Relaxed structures from a DFT study of HCOOH adsorbed on Rh(111) precovered with 4.0 CH3C per nm²

They can include metastable forms and reference structures, such as a clean host or a free molecule. Learned potentials proposed many of the starting structures, and made any amorphous part.

A slab (C9H14O2Rh64), relaxed in rev-vdW-DF2 with the first 32 atoms held:
89
Lattice="10.7803 0 0 -5.3901 9.336 0 0 0 25" pbc="T T F"
Rh 0 1.556 6
Rh 2.695 1.556 6
Rh 5.39 1.556 6
Rh 8.085 1.556 6
Rh -1.347 3.89 6
Rh 1.347 3.89 6
Rh 4.043 3.89 6
Rh 6.738 3.89 6
Rh -2.695 6.224 6
Rh 0 6.224 6
Rh 2.695 6.224 6
Rh 5.39 6.224 6
Rh -4.043 8.558 6
Rh -1.348 8.558 6
Rh 1.348 8.558 6
Rh 4.043 8.558 6
Rh 1.347 0.778 8.2
Rh 4.043 0.778 8.2
Rh 6.738 0.778 8.2
Rh 9.433 0.778 8.2
Rh 0 3.112 8.2
Rh 2.695 3.112 8.2
Rh 5.39 3.112 8.2
Rh 8.085 3.112 8.2
Rh -1.347 5.446 8.2
Rh 1.347 5.446 8.2
Rh 4.043 5.446 8.2
Rh 6.738 5.446 8.2
Rh -2.695 7.78 8.2
Rh 0 7.78 8.2
Rh 2.695 7.78 8.2
Rh 5.39 7.78 8.2
Rh 0.001 0.002 10.344
Rh 5.385 0.006 10.348
Rh 6.737 2.336 10.349
Rh -0.004 4.671 10.347
Rh 2.691 4.662 10.349
Rh 6.733 7 10.349
Rh 2.699 0.002 10.393
Rh -1.34 2.337 10.361
Rh 1.348 2.33 10.399
Rh 4.035 2.34 10.386
Rh 5.393 4.663 10.36
Rh 8.085 4.667 10.369
Rh -1.357 7.003 10.359
Rh 1.352 6.999 10.376
Rh 4.04 7.008 10.373
Rh 2.687 9.335 10.369
Rh -0.033 1.507 12.535
Rh 3.996 3.946 12.527
Rh -1.293 8.569 12.53
Rh 5.364 1.542 12.604
Rh 8.101 1.579 12.623
Rh -1.356 3.888 12.607
Rh 1.36 3.9 12.622
Rh 6.723 3.9 12.609
Rh -2.703 6.233 12.606
Rh -0.046 6.246 12.624
Rh 2.719 6.24 12.644
Rh 5.38 6.196 12.633
Rh 1.329 8.529 12.645
Rh -4.071 8.585 12.593
Rh 4.005 8.586 12.638
Rh 2.685 1.554 12.654
C 6.718 2.336 13.817
C -0.016 4.674 13.828
C -4.046 7.023 13.818
C 2.683 7.789 13.888
H 2.841 3.682 14.548
O 2.718 1.292 14.839
C 6.702 2.357 15.311
C -0.112 4.691 15.319
C -4.016 7.063 15.31
C 2.681 7.787 15.379
O 2.938 3.448 15.552
H -1.023 5.226 15.636
H 6.557 1.339 15.712
C 2.853 2.15 15.714
H 7.656 2.753 15.702
H 5.884 2.999 15.68
H -0.156 3.661 15.714
H 6.79 6.041 15.725
H -3.123 7.611 15.657
H 5.872 7.58 15.702
H 0.764 5.19 15.766
H 3.468 7.12 15.769
H 1.709 7.436 15.766
H 2.861 8.804 15.769
H 2.919 1.853 16.775

A slab (C9H14O2Rh64), relaxed in rev-vdW-DF2 with the first 32 atoms held:
89
Lattice="10.7803 0 0 -5.3901 9.336 0 0 0 25" pbc="T T F"
Rh 0 1.556 6
Rh 2.695 1.556 6
Rh 5.39 1.556 6
Rh 8.085 1.556 6
Rh -1.347 3.89 6
Rh 1.347 3.89 6
Rh 4.043 3.89 6
Rh 6.738 3.89 6
Rh -2.695 6.224 6
Rh 0 6.224 6
Rh 2.695 6.224 6
Rh 5.39 6.224 6
Rh -4.043 8.558 6
Rh -1.348 8.558 6
Rh 1.348 8.558 6
Rh 4.043 8.558 6
Rh 1.347 0.778 8.2
Rh 4.043 0.778 8.2
Rh 6.738 0.778 8.2
Rh 9.433 0.778 8.2
Rh 0 3.112 8.2
Rh 2.695 3.112 8.2
Rh 5.39 3.112 8.2
Rh 8.085 3.112 8.2
Rh -1.347 5.446 8.2
Rh 1.347 5.446 8.2
Rh 4.043 5.446 8.2
Rh 6.738 5.446 8.2
Rh -2.695 7.78 8.2
Rh 0 7.78 8.2
Rh 2.695 7.78 8.2
Rh 5.39 7.78 8.2
Rh 5.393 0.003 10.349
Rh 8.09 0.009 10.367
Rh 10.772 0.004 10.351
Rh -1.343 2.331 10.372
Rh 1.344 2.325 10.361
Rh 4.044 2.334 10.36
Rh 6.737 2.338 10.36
Rh -2.696 4.68 10.362
Rh -0.008 4.67 10.357
Rh 2.69 4.685 10.371
Rh 5.388 4.676 10.358
Rh -4.039 6.998 10.384
Rh -1.356 6.996 10.373
Rh 1.348 6.994 10.364
Rh 4.049 6.997 10.36
Rh -2.702 9.334 10.377
Rh 5.371 1.512 12.523
Rh 2.712 1.619 12.538
Rh 8.036 1.586 12.54
Rh 2.68 6.273 12.528
Rh 1.316 8.559 12.529
Rh -0.009 1.545 12.614
Rh -1.388 3.876 12.607
Rh 1.355 3.86 12.616
Rh 4.012 3.868 12.623
Rh 6.754 3.876 12.612
Rh 0.017 6.234 12.644
Rh 5.352 6.212 12.624
Rh -2.709 6.271 12.644
Rh 4.013 8.549 12.618
Rh -1.356 8.571 12.647
Rh -4.048 8.558 12.719
C -0.01 4.643 13.825
C 5.381 4.648 13.828
C 10.694 0.027 13.881
C -2.647 7.785 13.93
H 2.73 6.734 14.841
H 0.939 7.832 14.858
C -0.039 4.527 15.313
C 5.411 4.625 15.318
C 10.566 0.104 15.362
C -2.553 7.767 15.414
H 9.631 0.619 15.641
H -0.259 3.487 15.608
H 5.275 3.595 15.689
H 6.385 4.992 15.685
H -0.817 5.178 15.746
H -1.617 7.287 15.745
H 0.633 0.662 15.797
H 0.931 4.805 15.756
H 4.618 5.257 15.754
O 1.231 7.765 15.814
H 5.154 8.434 15.814
H -2.558 8.795 15.814
C 2.379 7.074 15.858
H -3.403 7.221 15.859
O 2.979 6.843 16.88

A slab (C9H14O2Rh64), relaxed in rev-vdW-DF2 with the first 32 atoms held:
89
Lattice="10.7803 0 0 -5.3901 9.336 0 0 0 25" pbc="T T F"
Rh 0 1.556 6
Rh 2.695 1.556 6
Rh 5.39 1.556 6
Rh 8.085 1.556 6
Rh -1.347 3.89 6
Rh 1.347 3.89 6
Rh 4.043 3.89 6
Rh 6.738 3.89 6
Rh -2.695 6.224 6
Rh 0 6.224 6
Rh 2.695 6.224 6
Rh 5.39 6.224 6
Rh -4.043 8.558 6
Rh -1.348 8.558 6
Rh 1.348 8.558 6
Rh 4.043 8.558 6
Rh 1.347 0.778 8.2
Rh 4.043 0.778 8.2
Rh 6.738 0.778 8.2
Rh 9.433 0.778 8.2
Rh 0 3.112 8.2
Rh 2.695 3.112 8.2
Rh 5.39 3.112 8.2
Rh 8.085 3.112 8.2
Rh -1.347 5.446 8.2
Rh 1.347 5.446 8.2
Rh 4.043 5.446 8.2
Rh 6.738 5.446 8.2
Rh -2.695 7.78 8.2
Rh 0 7.78 8.2
Rh 2.695 7.78 8.2
Rh 5.39 7.78 8.2
Rh 8.08 0.006 10.347
Rh -4.037 6.997 10.347
Rh 2.689 0.003 10.375
Rh 10.774 -0.001 10.357
Rh -1.344 2.34 10.37
Rh 1.347 2.33 10.402
Rh 4.036 2.335 10.383
Rh 6.733 2.335 10.351
Rh -2.691 4.665 10.36
Rh -0.007 4.664 10.351
Rh 2.688 4.669 10.359
Rh 5.397 4.662 10.363
Rh -1.352 7.005 10.378
Rh 1.341 7.003 10.379
Rh 4.04 7.008 10.361
Rh 0 9.335 10.373
Rh -0.017 1.513 12.54
Rh 4.004 3.916 12.525
Rh 2.755 6.219 12.541
Rh 3.979 8.576 12.53
Rh 2.696 1.536 12.647
Rh 8.11 1.535 12.608
Rh 5.369 1.57 12.618
Rh -1.345 3.904 12.61
Rh 1.359 3.895 12.632
Rh 6.744 3.896 12.603
Rh -2.741 6.214 12.613
Rh 5.346 6.21 12.622
Rh 1.353 8.506 12.65
Rh -4.064 8.58 12.592
Rh -1.321 8.557 12.623
Rh -0.008 6.229 12.711
C 6.748 2.333 13.81
C 6.701 7.019 13.818
C -0.006 4.598 13.885
C -0.012 7.837 13.918
H 2.912 3.66 14.56
O 2.728 1.277 14.851
C 6.779 2.38 15.304
C 6.693 7.062 15.31
C -0.11 4.482 15.369
C -0.037 7.954 15.402
O 3.004 3.426 15.563
H 6.781 1.361 15.727
C 2.887 2.131 15.725
H 5.905 2.929 15.694
H 7.692 2.893 15.652
H -0.118 3.421 15.671
H -1.045 4.948 15.725
H 6.801 6.046 15.728
H 5.747 7.492 15.679
H -3.257 7.69 15.678
H -0.156 9.008 15.703
H -0.881 7.383 15.825
H 0.899 7.567 15.843
H 0.74 4.978 15.868
H 2.949 1.834 16.787

A slab (C9H14O2Rh64), relaxed in rev-vdW-DF2 with the first 32 atoms held:
89
Lattice="10.7803 0 0 -5.3901 9.336 0 0 0 25" pbc="T T F"
Rh 0 1.556 6
Rh 2.695 1.556 6
Rh 5.39 1.556 6
Rh 8.085 1.556 6
Rh -1.347 3.89 6
Rh 1.347 3.89 6
Rh 4.043 3.89 6
Rh 6.738 3.89 6
Rh -2.695 6.224 6
Rh 0 6.224 6
Rh 2.695 6.224 6
Rh 5.39 6.224 6
Rh -4.043 8.558 6
Rh -1.348 8.558 6
Rh 1.348 8.558 6
Rh 4.043 8.558 6
Rh 1.347 0.778 8.2
Rh 4.043 0.778 8.2
Rh 6.738 0.778 8.2
Rh 9.433 0.778 8.2
Rh 0 3.112 8.2
Rh 2.695 3.112 8.2
Rh 5.39 3.112 8.2
Rh 8.085 3.112 8.2
Rh -1.347 5.446 8.2
Rh 1.347 5.446 8.2
Rh 4.043 5.446 8.2
Rh 6.738 5.446 8.2
Rh -2.695 7.78 8.2
Rh 0 7.78 8.2
Rh 2.695 7.78 8.2
Rh 5.39 7.78 8.2
Rh 6.729 2.338 10.349
Rh 2.697 0.002 10.382
Rh 1.361 2.33 10.38
Rh 4.04 2.34 10.39
Rh 9.428 2.333 10.376
Rh 0.003 4.664 10.352
Rh 2.698 4.671 10.352
Rh 5.394 4.665 10.367
Rh 8.082 4.659 10.36
Rh -1.355 7.021 10.365
Rh 1.346 7.01 10.355
Rh 4.042 7.012 10.363
Rh 6.729 7.006 10.355
Rh 0.004 9.332 10.357
Rh 2.699 9.331 10.381
Rh 5.381 9.333 10.368
Rh 1.323 3.87 12.512
Rh 4 3.935 12.531
Rh -1.336 3.957 12.537
Rh -1.355 8.594 12.514
Rh 5.372 1.541 12.605
Rh 2.67 1.552 12.644
Rh 6.728 3.885 12.615
Rh -2.687 6.197 12.615
Rh -0.036 6.201 12.611
Rh 2.711 6.211 12.615
Rh 5.352 6.21 12.618
Rh 1.308 8.545 12.622
Rh -4.034 8.567 12.617
Rh 4.027 8.604 12.635
Rh -0.028 1.574 12.65
Rh 8.077 1.558 12.716
C 1.329 6.977 13.82
C 6.735 6.998 13.816
C 9.466 0.77 13.929
C 6.649 2.364 13.872
H 0.972 2.861 14.546
O 2.908 1.463 14.838
C -4.025 6.984 15.31
C 1.312 6.956 15.313
C 9.507 0.693 15.416
C 6.504 2.432 15.355
O 1.226 2.83 15.549
H 5.586 2.982 15.622
C 2.272 2.058 15.711
H 1.228 5.92 15.683
H 6.931 5.962 15.684
H 5.791 7.337 15.715
H 2.242 7.391 15.717
H 0.454 7.534 15.698
H -3.22 7.637 15.69
H 8.632 0.143 15.802
H 10.419 0.171 15.755
H 6.439 1.419 15.788
H 7.365 2.953 15.808
H 9.507 1.701 15.864
H 2.57 1.97 16.771

A slab (C9H14O2Rh64), relaxed in rev-vdW-DF2 with the first 32 atoms held:
89
Lattice="10.7803 0 0 -5.3901 9.336 0 0 0 25" pbc="T T F"
Rh 0 1.556 6
Rh 2.695 1.556 6
Rh 5.39 1.556 6
Rh 8.085 1.556 6
Rh -1.347 3.89 6
Rh 1.347 3.89 6
Rh 4.043 3.89 6
Rh 6.738 3.89 6
Rh -2.695 6.224 6
Rh 0 6.224 6
Rh 2.695 6.224 6
Rh 5.39 6.224 6
Rh -4.043 8.558 6
Rh -1.348 8.558 6
Rh 1.348 8.558 6
Rh 4.043 8.558 6
Rh 1.347 0.778 8.2
Rh 4.043 0.778 8.2
Rh 6.738 0.778 8.2
Rh 9.433 0.778 8.2
Rh 0 3.112 8.2
Rh 2.695 3.112 8.2
Rh 5.39 3.112 8.2
Rh 8.085 3.112 8.2
Rh -1.347 5.446 8.2
Rh 1.347 5.446 8.2
Rh 4.043 5.446 8.2
Rh 6.738 5.446 8.2
Rh -2.695 7.78 8.2
Rh 0 7.78 8.2
Rh 2.695 7.78 8.2
Rh 5.39 7.78 8.2
Rh 0.004 0.013 10.363
Rh 2.695 0.007 10.353
Rh 5.378 0.001 10.355
Rh 8.078 0.006 10.363
Rh 1.356 2.332 10.364
Rh 4.044 2.332 10.382
Rh 6.73 2.342 10.377
Rh 9.427 2.34 10.356
Rh -2.694 4.674 10.361
Rh -0.001 4.678 10.377
Rh 2.686 4.668 10.357
Rh 5.389 4.672 10.387
Rh -4.037 6.994 10.358
Rh -1.35 6.997 10.372
Rh 1.341 6.995 10.363
Rh 4.052 6.99 10.358
Rh 8.121 1.508 12.534
Rh -0.035 1.601 12.535
Rh -0.004 6.266 12.53
Rh 5.373 6.302 12.528
Rh 1.338 8.583 12.539
Rh 4.032 8.558 12.533
Rh 2.663 1.546 12.619
Rh 5.423 1.589 12.64
Rh -1.339 3.875 12.625
Rh 1.338 3.882 12.627
Rh -2.706 6.217 12.622
Rh 2.69 6.254 12.622
Rh -4.083 8.537 12.609
Rh -1.326 8.551 12.619
Rh 4.047 3.893 12.727
Rh 6.726 3.89 12.72
C -2.72 9.308 13.818
C -2.623 4.704 13.886
C 2.622 4.728 13.883
C 5.39 3.06 13.965
H -0.121 7.513 14.757
H 1.479 8.854 14.951
C -2.796 9.3 15.308
C 5.396 2.925 15.444
C -2.497 4.792 15.367
C 2.494 4.808 15.365
H 1.698 0.509 15.649
H -1.585 5.343 15.649
H 1.571 5.341 15.648
O 0.054 7.585 15.742
H -2.849 8.267 15.69
H 3.486 0.435 15.752
H 6.269 2.343 15.787
H 4.486 2.409 15.794
H 2.458 3.799 15.808
H 8.338 3.786 15.817
H 7.417 5.32 15.801
H 3.349 5.351 15.802
H 5.429 3.914 15.931
C 1.057 8.466 15.921
O 1.454 8.803 17.007
